Relaxed structures from a DFT study of ClF3 adsorbed on 4H-SiC(0001), with one H on each top Si atom

They can include metastable forms and reference structures, such as a clean host or a free molecule. Learned potentials proposed many of the starting structures, and made any amorphous part.

A slab (C48ClF3H24Si48), relaxed in r2SCAN+rVV10 with the first 36 atoms held:
124
Lattice="10.6518 0 0 -5.3259 9.2248 0 0 0 32" pbc="T T F"
H 0 0 5
H 5.326 0 5
H 2.663 1.537 5
H 7.989 1.537 5
H 0 3.075 5
H 5.326 3.075 5
H -2.663 4.612 5
H 2.663 4.612 5
H 0 6.15 5
H 5.326 6.15 5
H -2.663 7.687 5
H 2.663 7.687 5
C 0 0 6.098
C 5.326 0 6.098
C 2.663 1.537 6.098
C 7.989 1.537 6.098
C 0 3.075 6.098
C 5.326 3.075 6.098
C -2.663 4.612 6.098
C 2.663 4.612 6.098
C 0 6.15 6.098
C 5.326 6.15 6.098
C -2.663 7.687 6.098
C 2.663 7.687 6.098
Si 3.551 0 6.729
Si 8.877 0 6.729
Si 0.888 1.537 6.729
Si 6.213 1.537 6.729
Si -1.775 3.075 6.729
Si 3.551 3.075 6.729
Si 0.888 4.612 6.729
Si 6.213 4.612 6.729
Si -1.775 6.15 6.729
Si 3.551 6.15 6.729
Si -4.438 7.687 6.729
Si 0.888 7.687 6.729
C 3.551 0 8.617
C 8.877 0 8.617
C 0.888 1.537 8.617
C 6.214 1.537 8.617
C -1.775 3.075 8.617
C 3.551 3.075 8.617
C 0.888 4.612 8.617
C 6.214 4.612 8.617
C -1.775 6.15 8.617
C 3.551 6.15 8.617
C -4.438 7.687 8.617
C 0.888 7.687 8.617
Si 0 0 9.246
Si 5.326 0 9.246
Si 2.663 1.537 9.246
Si 7.989 1.537 9.246
Si 0 3.075 9.245
Si 5.326 3.075 9.246
Si -2.663 4.612 9.246
Si 2.663 4.612 9.246
Si 0 6.15 9.246
Si 5.326 6.15 9.246
Si -2.663 7.687 9.246
Si 2.663 7.687 9.246
C 0 -0.001 11.129
C 5.326 0 11.13
C 2.663 1.537 11.129
C 7.989 1.537 11.129
C 0 3.075 11.13
C 5.326 3.075 11.129
C -2.663 4.613 11.129
C 2.663 4.612 11.129
C 5.326 6.15 11.13
C 0 6.15 11.129
C -2.663 7.687 11.129
C 2.663 7.687 11.129
Si 1.776 -0.001 11.765
Si 7.101 -0.001 11.765
Si 4.439 1.537 11.765
Si 9.763 1.536 11.762
Si 1.777 3.075 11.761
Si 7.101 3.075 11.764
Si -0.888 4.614 11.762
Si 4.439 4.612 11.765
Si -3.551 6.15 11.765
Si 1.776 6.15 11.765
Si -0.888 7.688 11.765
Si 4.438 7.687 11.765
C 1.776 -0.001 13.655
C 7.101 0 13.656
C 4.438 1.538 13.657
C 9.763 1.535 13.657
C 1.777 3.075 13.656
C 7.101 3.075 13.654
C -0.888 4.614 13.657
C 4.438 4.612 13.657
C -3.55 6.15 13.656
C 1.776 6.15 13.655
C -0.887 7.687 13.655
C 4.439 7.687 13.656
Si 0 3.075 14.241
Si 5.326 -0.001 14.276
Si 2.664 1.534 14.275
Si 7.986 1.538 14.275
Si 5.326 3.075 14.274
Si 2.664 4.615 14.275
Si 7.986 4.612 14.275
Si 0.003 6.154 14.278
Si 5.326 6.15 14.276
Si -2.662 7.687 14.276
Si 2.664 7.688 14.276
Si -5.323 9.221 14.278
H 5.326 0 15.765
H 2.658 1.539 15.765
H 7.986 1.541 15.764
H 0.009 3.075 15.75
H 5.329 3.075 15.764
H 2.658 4.611 15.765
H 7.986 4.609 15.764
H 5.326 6.15 15.765
H 0.006 6.153 15.765
H -2.662 7.687 15.766
H 2.664 7.687 15.766
H -5.32 9.221 15.765
F 9.864 1.354 17.92
Cl -0.765 3.083 17.869
F -0.777 4.811 17.919
F -1.294 3.084 19.409

A slab (C48ClF3H24Si48), relaxed in r2SCAN+rVV10 with the first 36 atoms held:
124
Lattice="10.6518 0 0 -5.3259 9.2248 0 0 0 32" pbc="T T F"
H 0 0 5
H 5.326 0 5
H 2.663 1.537 5
H 7.989 1.537 5
H 0 3.075 5
H 5.326 3.075 5
H -2.663 4.612 5
H 2.663 4.612 5
H 0 6.15 5
H 5.326 6.15 5
H -2.663 7.687 5
H 2.663 7.687 5
C 0 0 6.098
C 5.326 0 6.098
C 2.663 1.537 6.098
C 7.989 1.537 6.098
C 0 3.075 6.098
C 5.326 3.075 6.098
C -2.663 4.612 6.098
C 2.663 4.612 6.098
C 0 6.15 6.098
C 5.326 6.15 6.098
C -2.663 7.687 6.098
C 2.663 7.687 6.098
Si 3.551 0 6.729
Si 8.877 0 6.729
Si 0.888 1.537 6.729
Si 6.213 1.537 6.729
Si -1.775 3.075 6.729
Si 3.551 3.075 6.729
Si 0.888 4.612 6.729
Si 6.213 4.612 6.729
Si -1.775 6.15 6.729
Si 3.551 6.15 6.729
Si -4.438 7.687 6.729
Si 0.888 7.687 6.729
C 3.551 0 8.617
C 8.877 -0.001 8.617
C 0.888 1.537 8.617
C 6.213 1.537 8.617
C -1.775 3.074 8.617
C 3.551 3.075 8.617
C 0.888 4.612 8.617
C 6.214 4.612 8.617
C -1.775 6.149 8.617
C 3.551 6.149 8.617
C -4.438 7.687 8.617
C 0.888 7.687 8.617
Si 0 0 9.246
Si 5.326 -0.001 9.246
Si 2.663 1.537 9.246
Si 7.989 1.537 9.246
Si 0 3.074 9.246
Si 5.326 3.074 9.246
Si -2.663 4.612 9.245
Si 2.663 4.612 9.246
Si 0 6.149 9.246
Si 5.326 6.149 9.246
Si -2.663 7.687 9.246
Si 2.663 7.687 9.246
C 0 -0.001 11.129
C 2.663 1.536 11.129
C 7.989 1.536 11.129
C 0 3.074 11.129
C 5.326 3.074 11.129
C -2.663 4.612 11.13
C 2.663 4.612 11.129
C 0 6.149 11.13
C 5.326 6.149 11.13
C -2.663 7.687 11.13
C 2.663 7.686 11.129
C 0 9.224 11.129
Si 1.775 0 11.765
Si -0.887 1.536 11.765
Si 4.438 1.536 11.764
Si 1.776 3.074 11.765
Si 7.101 3.073 11.761
Si -0.886 4.611 11.761
Si 4.438 4.612 11.765
Si 1.776 6.149 11.765
Si -3.551 6.15 11.761
Si -0.887 7.687 11.765
Si 4.438 7.687 11.765
Si 1.775 9.223 11.764
C -0.887 1.536 13.656
C 4.438 1.536 13.655
C 1.776 3.074 13.655
C 7.1 3.072 13.656
C -0.886 4.611 13.656
C 4.438 4.612 13.656
C 1.775 6.148 13.657
C -3.552 6.15 13.656
C -0.888 7.686 13.657
C 4.438 7.687 13.655
C -3.551 9.223 13.657
C 1.775 9.223 13.655
Si -2.663 4.611 14.242
Si 5.326 0 14.274
Si 2.663 1.537 14.275
Si 7.991 1.533 14.274
Si 0.003 3.071 14.278
Si 5.322 3.074 14.274
Si 2.663 4.611 14.277
Si 5.322 6.15 14.279
Si 0.001 6.15 14.275
Si -2.662 7.688 14.275
Si 2.663 7.686 14.275
Si 5.325 9.223 14.277
H 5.327 0 15.764
H 2.664 1.537 15.764
H 7.986 1.533 15.762
H 0.005 3.075 15.765
H 5.325 3.07 15.763
H -2.66 4.616 15.751
H 2.664 4.61 15.766
H -0.004 6.146 15.765
H 5.325 6.153 15.765
H -2.663 7.681 15.765
H 2.663 7.688 15.765
H 5.324 9.224 15.766
F -1.568 3.039 17.919
Cl 7.594 3.914 17.87
F 6.085 4.756 17.924
F 7.314 3.417 19.395

A slab (C48ClF3H24Si48), relaxed in r2SCAN+rVV10 with the first 36 atoms held:
124
Lattice="10.6518 0 0 -5.3259 9.2248 0 0 0 32" pbc="T T F"
H 0 0 5
H 5.326 0 5
H 2.663 1.537 5
H 7.989 1.537 5
H 0 3.075 5
H 5.326 3.075 5
H -2.663 4.612 5
H 2.663 4.612 5
H 0 6.15 5
H 5.326 6.15 5
H -2.663 7.687 5
H 2.663 7.687 5
C 0 0 6.098
C 5.326 0 6.098
C 2.663 1.537 6.098
C 7.989 1.537 6.098
C 0 3.075 6.098
C 5.326 3.075 6.098
C -2.663 4.612 6.098
C 2.663 4.612 6.098
C 0 6.15 6.098
C 5.326 6.15 6.098
C -2.663 7.687 6.098
C 2.663 7.687 6.098
Si 3.551 0 6.729
Si 8.877 0 6.729
Si 0.888 1.537 6.729
Si 6.213 1.537 6.729
Si -1.775 3.075 6.729
Si 3.551 3.075 6.729
Si 0.888 4.612 6.729
Si 6.213 4.612 6.729
Si -1.775 6.15 6.729
Si 3.551 6.15 6.729
Si -4.438 7.687 6.729
Si 0.888 7.687 6.729
C 3.551 0 8.617
C 8.877 0 8.617
C 0.888 1.537 8.617
C 6.214 1.537 8.617
C -1.775 3.075 8.617
C 3.551 3.075 8.617
C 0.888 4.612 8.617
C 6.214 4.612 8.617
C -1.775 6.15 8.617
C 3.551 6.15 8.617
C -4.438 7.687 8.617
C 0.888 7.687 8.617
Si 0 0 9.246
Si 5.326 0 9.246
Si 2.663 1.537 9.246
Si 7.989 1.537 9.246
Si 0 3.075 9.246
Si 5.326 3.075 9.246
Si -2.663 4.612 9.245
Si 2.663 4.612 9.246
Si 0 6.15 9.246
Si 5.326 6.15 9.246
Si -2.663 7.687 9.246
Si 2.663 7.687 9.246
C 0 0 11.129
C 5.326 0 11.129
C 2.663 1.537 11.129
C 7.989 1.537 11.129
C 0 3.074 11.129
C 5.326 3.075 11.13
C -2.663 4.612 11.129
C 2.663 4.612 11.129
C 0 6.15 11.129
C 5.326 6.15 11.13
C -2.663 7.688 11.129
C 2.663 7.687 11.129
Si 1.775 0 11.765
Si 7.101 -0.001 11.765
Si -0.887 1.537 11.765
Si 4.438 1.537 11.765
Si 1.776 3.075 11.764
Si 7.101 3.073 11.761
Si -0.886 4.612 11.761
Si 4.438 4.612 11.765
Si 1.776 6.15 11.765
Si -3.551 6.151 11.761
Si -0.887 7.688 11.765
Si 4.438 7.688 11.765
C 1.775 0 13.655
C 7.101 -0.001 13.655
C -0.887 1.537 13.656
C 4.439 1.537 13.657
C 1.776 3.075 13.656
C 7.101 3.073 13.656
C -0.886 4.612 13.656
C 4.438 4.612 13.657
C 1.776 6.149 13.656
C -3.551 6.151 13.656
C -0.887 7.688 13.656
C 4.439 7.687 13.657
Si -2.663 4.612 14.241
Si 0.001 0 14.277
Si 5.327 -0.001 14.277
Si 2.663 1.537 14.275
Si 7.99 1.533 14.278
Si 0.002 3.072 14.275
Si 5.324 3.075 14.275
Si 2.662 4.612 14.274
Si 5.324 6.15 14.275
Si 0.002 6.152 14.275
Si -2.662 7.691 14.278
Si 2.663 7.687 14.275
H 7.983 4.612 15.75
H 0.001 0.001 15.766
H 2.662 1.538 15.765
H 7.985 1.534 15.765
H 0.001 3.076 15.764
H 5.331 3.077 15.765
H 2.662 4.612 15.764
H 0.001 6.148 15.764
H 5.331 6.147 15.765
H -2.667 7.691 15.765
H 2.662 7.687 15.765
H 0.001 9.223 15.766
F 8.76 2.882 17.939
Cl -1.911 4.61 17.886
F -1.893 6.338 17.937
F -1.377 4.611 19.424

A slab (C48ClF3H24Si48), relaxed in r2SCAN+rVV10 with the first 36 atoms held:
124
Lattice="10.6518 0 0 -5.3259 9.2248 0 0 0 32" pbc="T T F"
H 0 0 5
H 5.326 0 5
H 2.663 1.537 5
H 7.989 1.537 5
H 0 3.075 5
H 5.326 3.075 5
H -2.663 4.612 5
H 2.663 4.612 5
H 0 6.15 5
H 5.326 6.15 5
H -2.663 7.687 5
H 2.663 7.687 5
C 0 0 6.098
C 5.326 0 6.098
C 2.663 1.537 6.098
C 7.989 1.537 6.098
C 0 3.075 6.098
C 5.326 3.075 6.098
C -2.663 4.612 6.098
C 2.663 4.612 6.098
C 0 6.15 6.098
C 5.326 6.15 6.098
C -2.663 7.687 6.098
C 2.663 7.687 6.098
Si 3.551 0 6.729
Si 8.877 0 6.729
Si 0.888 1.537 6.729
Si 6.213 1.537 6.729
Si -1.775 3.075 6.729
Si 3.551 3.075 6.729
Si 0.888 4.612 6.729
Si 6.213 4.612 6.729
Si -1.775 6.15 6.729
Si 3.551 6.15 6.729
Si -4.438 7.687 6.729
Si 0.888 7.687 6.729
C 3.551 0 8.617
C 8.877 0 8.617
C 0.888 1.537 8.617
C 6.213 1.537 8.617
C -1.775 3.075 8.617
C 3.551 3.075 8.617
C 0.888 4.612 8.617
C 6.214 4.612 8.617
C -1.775 6.15 8.617
C 3.551 6.15 8.617
C -4.438 7.687 8.617
C 0.888 7.687 8.617
Si 0 0 9.246
Si 5.326 0 9.246
Si 2.663 1.537 9.246
Si 7.989 1.537 9.246
Si 0 3.075 9.245
Si 5.326 3.075 9.246
Si -2.663 4.612 9.246
Si 2.663 4.613 9.246
Si 5.326 6.15 9.246
Si 0 6.15 9.246
Si -2.663 7.687 9.246
Si 2.663 7.687 9.246
C 0 0 11.129
C 5.326 0 11.13
C 2.663 1.537 11.129
C 7.989 1.538 11.129
C 0 3.075 11.129
C 5.326 3.075 11.13
C -2.663 4.612 11.129
C 2.663 4.613 11.129
C 5.326 6.149 11.13
C 0 6.15 11.129
C -2.663 7.687 11.13
C 2.663 7.687 11.13
Si 1.776 0 11.764
Si 7.101 0 11.765
Si -0.888 1.537 11.762
Si 4.438 1.537 11.765
Si 1.776 3.075 11.762
Si 7.101 3.075 11.765
Si -0.888 4.613 11.763
Si 4.439 4.612 11.765
Si -3.55 6.15 11.765
Si 1.775 6.15 11.764
Si -0.888 7.687 11.765
Si 4.438 7.687 11.763
C 1.776 0 13.656
C 7.102 0 13.657
C -0.887 1.537 13.654
C 4.438 1.537 13.658
C 1.776 3.075 13.653
C 7.102 3.075 13.658
C -0.888 4.613 13.654
C 4.438 4.612 13.657
C -3.55 6.15 13.657
C 1.775 6.15 13.657
C -0.887 7.687 13.658
C 4.438 7.687 13.655
Si 0 -0.001 14.268
Si 5.326 0 14.275
Si 2.662 1.538 14.274
Si 7.99 1.538 14.273
Si 0.001 3.076 14.262
Si 5.326 3.075 14.275
Si -2.662 4.612 14.277
Si 2.663 4.612 14.273
Si 0 6.149 14.274
Si 5.326 6.15 14.274
Si -2.663 7.687 14.277
Si 2.663 7.687 14.272
H 5.327 0 15.765
H 2.656 1.541 15.765
H 7.996 1.537 15.764
H 0.002 3.084 15.75
H 5.327 3.075 15.765
H -2.659 4.611 15.766
H 2.66 4.608 15.764
H 0 6.145 15.765
H 5.324 6.152 15.764
H -2.665 7.69 15.766
H 2.666 7.688 15.763
H 5.324 9.22 15.758
F 1.262 0.657 18.221
Cl -0.018 1.799 18.242
F 1.106 2.959 18.185
F -1.2 3.042 18.255

A slab (C48ClF3H24Si48), relaxed in r2SCAN+rVV10 with the first 36 atoms held:
124
Lattice="10.6518 0 0 -5.3259 9.2248 0 0 0 32" pbc="T T F"
H 0 0 5
H 5.326 0 5
H 2.663 1.537 5
H 7.989 1.537 5
H 0 3.075 5
H 5.326 3.075 5
H -2.663 4.612 5
H 2.663 4.612 5
H 0 6.15 5
H 5.326 6.15 5
H -2.663 7.687 5
H 2.663 7.687 5
C 0 0 6.098
C 5.326 0 6.098
C 2.663 1.537 6.098
C 7.989 1.537 6.098
C 0 3.075 6.098
C 5.326 3.075 6.098
C -2.663 4.612 6.098
C 2.663 4.612 6.098
C 0 6.15 6.098
C 5.326 6.15 6.098
C -2.663 7.687 6.098
C 2.663 7.687 6.098
Si 3.551 0 6.729
Si 8.877 0 6.729
Si 0.888 1.537 6.729
Si 6.213 1.537 6.729
Si -1.775 3.075 6.729
Si 3.551 3.075 6.729
Si 0.888 4.612 6.729
Si 6.213 4.612 6.729
Si -1.775 6.15 6.729
Si 3.551 6.15 6.729
Si -4.438 7.687 6.729
Si 0.888 7.687 6.729
C 3.554 0.002 8.62
C 0.89 1.533 8.604
C 6.211 1.535 8.619
C 3.545 3.081 8.618
C 8.876 3.072 8.611
C 0.887 4.615 8.621
C 6.209 4.612 8.604
C -1.772 6.15 8.622
C 3.551 6.153 8.62
C -4.43 7.686 8.619
C 0.886 7.684 8.626
C 3.55 9.221 8.619
Si 0.005 -0.001 9.237
Si 2.661 1.54 9.24
Si 7.988 1.535 9.244
Si 0.004 3.066 9.228
Si 5.322 3.078 9.237
Si 7.979 4.611 9.227
Si 5.33 6.149 9.24
Si 2.659 4.622 9.257
Si 0.001 6.15 9.268
Si -2.652 7.689 9.257
Si 2.66 7.686 9.259
Si 0 9.221 9.259
C 0.011 -0.001 11.112
C 2.658 1.545 11.118
C 7.989 1.537 11.126
C 0.007 3.054 11.095
C 5.319 3.083 11.113
C 7.968 4.607 11.095
C 5.335 6.149 11.119
C 2.657 4.631 11.15
C -0.008 6.135 11.176
C -2.643 7.69 11.151
C 2.659 7.686 11.15
C 0.001 9.22 11.152
Si -0.882 1.528 11.749
Si 4.431 1.552 11.743
Si 7.089 3.072 11.746
Si -0.916 4.56 11.703
Si 4.455 7.69 11.742
Si 1.785 0.005 11.762
Si 7.106 0.007 11.782
Si 1.773 3.084 11.76
Si 4.438 4.623 11.764
Si -3.542 6.153 11.758
Si 1.763 6.161 11.826
Si -0.871 7.68 11.829
C -0.876 1.519 13.636
C 4.42 1.599 13.609
C 7.077 3.073 13.638
C -0.991 4.443 13.557
C 4.504 7.704 13.608
C 1.802 0.018 13.651
C 7.117 0.026 13.683
C 1.772 3.106 13.652
C 4.442 4.644 13.654
H -0.481 5.374 13.734
C -3.522 6.159 13.654
C 1.82 6.209 13.753
C -0.856 7.749 13.758
Si 7.95 4.592 14.224
Si 0.033 0.006 14.257
Si 5.324 0.136 14.297
Si 2.668 1.567 14.261
Si 8.007 1.562 14.274
Si 0.002 3.039 14.269
Si 5.311 3.103 14.261
Si 2.673 4.629 14.307
Si 5.347 6.17 14.265
Si -2.653 7.705 14.311
Si 2.785 7.754 14.293
Si 0.347 6.736 14.773
H 2.691 1.565 15.75
H 5.3 3.074 15.748
H -5.31 9.216 15.745
H 5.269 0.325 15.769
H 8.024 1.586 15.76
H -0.007 3.029 15.752
H 2.702 4.572 15.794
F 7.935 4.581 15.823
H 5.328 6.198 15.752
H -2.728 7.71 15.795
H 0.887 7.684 15.77
H 2.977 7.799 15.765
F -0.229 5.68 15.852
Cl -0.938 6.62 18.17
F -1.362 7.316 19.592

A slab (C48ClF3H24Si48), relaxed in r2SCAN+rVV10 with the first 36 atoms held:
124
Lattice="10.6518 0 0 -5.3259 9.2248 0 0 0 32" pbc="T T F"
H 0 0 5
H 5.326 0 5
H 2.663 1.537 5
H 7.989 1.537 5
H 0 3.075 5
H 5.326 3.075 5
H -2.663 4.612 5
H 2.663 4.612 5
H 0 6.15 5
H 5.326 6.15 5
H -2.663 7.687 5
H 2.663 7.687 5
C 0 0 6.098
C 5.326 0 6.098
C 2.663 1.537 6.098
C 7.989 1.537 6.098
C 0 3.075 6.098
C 5.326 3.075 6.098
C -2.663 4.612 6.098
C 2.663 4.612 6.098
C 0 6.15 6.098
C 5.326 6.15 6.098
C -2.663 7.687 6.098
C 2.663 7.687 6.098
Si 3.551 0 6.729
Si 8.877 0 6.729
Si 0.888 1.537 6.729
Si 6.213 1.537 6.729
Si -1.775 3.075 6.729
Si 3.551 3.075 6.729
Si 0.888 4.612 6.729
Si 6.213 4.612 6.729
Si -1.775 6.15 6.729
Si 3.551 6.15 6.729
Si -4.438 7.687 6.729
Si 0.888 7.687 6.729
C 3.551 0 8.617
C 8.877 0 8.617
C 0.888 1.537 8.617
C 6.214 1.538 8.617
C -1.775 3.075 8.617
C 3.551 3.075 8.617
C 0.888 4.612 8.617
C 6.214 4.612 8.617
C -1.775 6.15 8.617
C 3.551 6.15 8.617
C -4.438 7.687 8.616
C 0.888 7.687 8.617
Si 0 -0.001 9.246
Si 5.327 0 9.245
Si 2.663 1.538 9.246
Si 7.989 1.537 9.246
Si 0 3.075 9.246
Si 5.326 3.075 9.246
Si -2.663 4.612 9.246
Si 2.663 4.613 9.246
Si 0 6.149 9.245
Si 5.326 6.149 9.246
Si -2.664 7.687 9.245
Si 2.664 7.687 9.247
C 0.001 -0.001 11.129
C 5.327 0.001 11.131
C 2.663 1.538 11.13
C 7.99 1.537 11.129
C 0 3.075 11.129
C 5.327 3.075 11.129
C -2.663 4.612 11.129
C 2.663 4.613 11.13
C 0 6.149 11.129
C 5.326 6.149 11.128
C -2.664 7.687 11.128
C 2.664 7.687 11.13
Si 7.105 0 11.765
Si -0.887 1.537 11.766
Si 4.439 1.541 11.759
Si 1.774 3.077 11.765
Si 7.102 3.075 11.766
Si -0.889 4.61 11.764
Si 4.439 4.613 11.767
Si 7.1 6.149 11.766
Si 1.778 6.15 11.764
Si -0.89 7.686 11.756
Si 4.439 7.687 11.766
Si -3.552 9.223 11.764
C 1.777 0.002 13.657
C 7.103 0.001 13.663
C -0.887 1.538 13.652
C 4.434 1.54 13.658
C 1.778 3.072 13.659
C 7.102 3.076 13.654
C -0.885 4.615 13.657
C 4.438 4.613 13.655
C 1.773 6.149 13.658
C -3.551 6.151 13.654
C -0.889 7.679 13.653
C 4.438 7.688 13.654
Si 2.66 1.537 14.239
Si 0.002 6.146 14.237
Si -0.002 9.222 14.227
Si 10.648 0.001 14.28
Si 7.994 1.544 14.284
Si -0.001 3.072 14.283
Si 5.33 3.082 14.284
Si -2.665 4.614 14.279
Si 2.666 4.612 14.285
Si 5.325 6.151 14.278
Si -2.668 7.685 14.283
Si 2.667 7.685 14.285
H -0.051 9.191 15.749
F 2.667 1.534 15.838
H 8.007 1.549 15.768
H -0.011 3.069 15.768
H 5.335 3.084 15.769
H 2.672 4.619 15.769
H 7.981 4.61 15.765
F -0.003 6.158 15.836
H 5.326 6.151 15.766
H -2.666 7.684 15.768
H 2.676 7.686 15.77
H 5.317 9.221 15.766
Cl 5.74 0.29 17.477
H 7.65 3.431 18.2
H 7.289 2.824 18.43
F 6.116 0.553 19.104

A slab (C48ClF3H24Si48), relaxed in r2SCAN+rVV10 with the first 36 atoms held:
124
Lattice="10.6518 0 0 -5.3259 9.2248 0 0 0 32" pbc="T T F"
H 0 0 5
H 5.326 0 5
H 2.663 1.537 5
H 7.989 1.537 5
H 0 3.075 5
H 5.326 3.075 5
H -2.663 4.612 5
H 2.663 4.612 5
H 0 6.15 5
H 5.326 6.15 5
H -2.663 7.687 5
H 2.663 7.687 5
C 0 0 6.098
C 5.326 0 6.098
C 2.663 1.537 6.098
C 7.989 1.537 6.098
C 0 3.075 6.098
C 5.326 3.075 6.098
C -2.663 4.612 6.098
C 2.663 4.612 6.098
C 0 6.15 6.098
C 5.326 6.15 6.098
C -2.663 7.687 6.098
C 2.663 7.687 6.098
Si 3.551 0 6.729
Si 8.877 0 6.729
Si 0.888 1.537 6.729
Si 6.213 1.537 6.729
Si -1.775 3.075 6.729
Si 3.551 3.075 6.729
Si 0.888 4.612 6.729
Si 6.213 4.612 6.729
Si -1.775 6.15 6.729
Si 3.551 6.15 6.729
Si -4.438 7.687 6.729
Si 0.888 7.687 6.729
C 3.551 0 8.617
C 8.877 0 8.617
C 0.888 1.537 8.617
C 6.214 1.537 8.617
C -1.775 3.075 8.617
C 3.551 3.075 8.617
C 0.888 4.612 8.617
C 6.213 4.612 8.617
C -1.775 6.15 8.617
C 3.551 6.15 8.617
C -4.438 7.687 8.617
C 0.888 7.687 8.617
Si 0 0 9.246
Si 5.326 0 9.246
Si 2.664 1.537 9.246
Si 7.989 1.537 9.246
Si 0 3.074 9.246
Si 5.326 3.075 9.246
Si -2.663 4.612 9.246
Si 2.663 4.612 9.245
Si 0 6.15 9.245
Si 5.326 6.15 9.246
Si -2.662 7.687 9.246
Si 2.663 7.687 9.246
C 0 -0.001 11.13
C 5.326 0 11.13
C 2.664 1.537 11.129
C 7.989 1.537 11.131
C 0 3.074 11.13
C 5.327 3.075 11.129
C -2.663 4.612 11.129
C 2.664 4.612 11.129
C 0 6.15 11.129
C 5.327 6.15 11.129
C -2.662 7.688 11.128
C 2.663 7.686 11.13
Si 1.776 -0.001 11.765
Si 7.1 0.001 11.764
Si 4.439 1.538 11.764
Si 9.764 1.536 11.765
Si 1.778 3.074 11.761
Si 7.101 3.075 11.765
Si -0.889 4.614 11.761
Si 4.439 4.612 11.765
Si 1.774 6.147 11.762
Si -3.55 6.15 11.764
Si -0.888 7.688 11.765
Si 4.44 7.686 11.764
C -0.885 1.541 13.662
C 4.438 1.537 13.654
C 1.773 3.075 13.655
C 7.101 3.074 13.656
C -0.886 4.611 13.655
C 4.438 4.612 13.655
C -3.55 6.149 13.654
C 1.777 6.152 13.656
C -0.887 7.687 13.655
C 4.435 7.687 13.657
C -3.551 9.224 13.655
C 1.778 9.222 13.658
Si 0.002 3.078 14.23
Si 2.663 7.686 14.236
Si 5.324 -0.001 14.278
Si 2.664 1.534 14.276
Si 7.988 1.539 14.284
Si 5.326 3.074 14.275
Si 2.666 4.612 14.279
Si 7.986 4.612 14.276
Si 5.327 6.148 14.277
Si -0.001 6.152 14.279
Si -2.663 7.686 14.275
Si -5.323 9.224 14.282
H 5.317 0.006 15.765
H 2.669 1.534 15.764
H 7.978 1.541 15.77
F 0.012 3.096 15.835
H 5.325 3.074 15.764
H 2.671 4.605 15.765
H 7.983 4.617 15.764
H 5.336 6.146 15.765
H -0.01 6.152 15.765
H -2.663 7.686 15.764
F 2.657 7.676 15.837
H -5.314 9.213 15.767
F 3.577 9.16 18.134
H 0.456 3.307 18.298
Cl 9.801 1.29 18.381
H 0.492 3.208 19.04
